Relaxed surfaces of V2SiC (P63/mmc)

Miller indices refer to the conventional cell with roughly a = 2.9 Å, c = 12.0 Å. A slab's termination, or an adsorbate's site, needn't be the most stable one. Unless it was free, the lattice is the bulk crystal's, which may come from another functional.

A (10-10) slab with Si2 beyond the crystal's formula (C16Si18V32), relaxed in r2SCAN:
66
Lattice="2.9473 0 0 0 23.7673 0 0 0 25.6204" pbc="T T F"
Si 1.474 3.183 7.33
Si 1.474 14.632 7.329
V 0 16.494 8.157
V 0 1.406 8.29
V 0 12.848 8.288
V 0 4.881 8.4
Si 0 20.898 8.382
C 1.474 17.701 8.704
C 1.474 0.233 8.894
C 1.474 11.671 8.922
C 1.474 6.02 9.083
V 0 18.748 9.569
Si 0 14.739 9.801
V 0 22.952 9.752
V 0 10.716 9.908
Si 0 3.079 9.989
V 0 6.979 10.059
Si 1.474 20.84 10.365
V 1.474 16.65 10.562
Si 1.474 8.867 10.733
V 1.474 12.893 10.679
V 1.474 1.25 10.795
V 1.474 4.84 10.902
C 0 17.796 11.351
C 0 11.815 11.549
C 0 0.095 11.561
C 0 5.938 11.743
V 1.474 18.935 12.152
Si 1.474 14.83 12.275
V 1.474 22.672 12.289
V 1.474 10.758 12.461
Si 1.474 2.995 12.58
V 1.474 7.055 12.588
V 0 16.712 13.033
Si 0 20.772 13.04
V 0 13.009 13.159
V 0 1.095 13.332
Si 0 8.937 13.345
V 0 4.833 13.469
C 1.474 17.829 13.877
C 1.474 11.952 14.072
C 1.474 23.673 14.059
C 1.474 5.971 14.27
V 0 18.927 14.718
V 0 22.517 14.826
V 0 10.874 14.942
Si 0 14.901 14.887
V 0 7.117 15.058
Si 0 2.928 15.255
V 1.474 16.789 15.562
Si 1.474 20.688 15.631
V 1.474 13.051 15.712
Si 1.474 9.028 15.819
V 1.474 0.816 15.869
V 1.474 5.02 16.051
C 0 17.748 16.537
C 0 12.096 16.698
C 0 23.534 16.727
C 0 6.066 16.916
Si 1.474 2.87 17.238
V 1.474 18.886 17.221
V 1.474 10.919 17.332
V 1.474 22.361 17.331
V 1.474 7.274 17.463
Si 0 9.135 18.292
Si 0 20.585 18.291

A (10-10) slab with Si2V2 beyond the crystal's formula (C16Si18V34), relaxed in r2SCAN:
68
Lattice="2.9473 0 0 0 23.7673 0 0 0 28.1728" pbc="T T F"
Si 1.474 2.959 7.476
V 0 1.098 8.335
V 0 4.818 8.333
C 1.474 6.035 8.917
C 1.474 23.659 8.907
Si 0 2.955 9.877
V 0 7.04 9.853
Si 0 14.876 9.905
V 0 22.671 9.855
V 0 18.887 10.033
Si 1.474 20.744 10.547
Si 1.474 8.977 10.581
V 1.474 1.044 10.71
V 1.474 4.852 10.694
V 1.474 13.093 10.848
V 1.474 16.667 10.795
C 0 11.908 11.446
C 0 5.967 11.519
C 0 17.798 11.605
C 0 23.701 11.551
Si 1.474 2.951 12.336
V 1.474 10.829 12.296
V 1.474 7.056 12.382
V 1.474 22.622 12.432
Si 1.474 14.876 12.452
V 1.474 18.926 12.455
Si 0 8.951 13.125
V 0 1.087 13.21
V 0 4.822 13.175
V 0 12.986 13.289
V 0 16.734 13.308
Si 0 20.795 13.261
C 1.474 5.931 14.018
C 1.474 0 14.086
C 1.474 11.884 14.086
C 1.474 17.836 14.155
Si 0 2.973 14.911
V 0 7.033 14.865
V 0 10.782 14.884
Si 0 14.816 15.048
V 0 18.945 14.998
V 0 22.68 14.963
V 1.474 1.145 15.741
V 1.474 4.842 15.718
Si 1.474 8.892 15.721
V 1.474 16.711 15.791
Si 1.474 20.816 15.837
V 1.474 12.939 15.877
C 0 0.066 16.622
C 0 5.969 16.568
C 0 11.859 16.727
C 0 17.8 16.654
V 1.474 10.674 17.325
V 1.474 7.1 17.378
V 1.474 18.915 17.478
V 1.474 22.723 17.463
Si 1.474 3.023 17.626
Si 1.474 14.79 17.592
V 0 4.881 18.14
V 0 1.096 18.318
Si 0 8.891 18.268
V 0 16.727 18.319
Si 0 20.812 18.296
C 1.474 0.109 19.265
C 1.474 17.732 19.256
V 0 18.949 19.84
V 0 22.669 19.838
Si 1.474 20.808 20.697
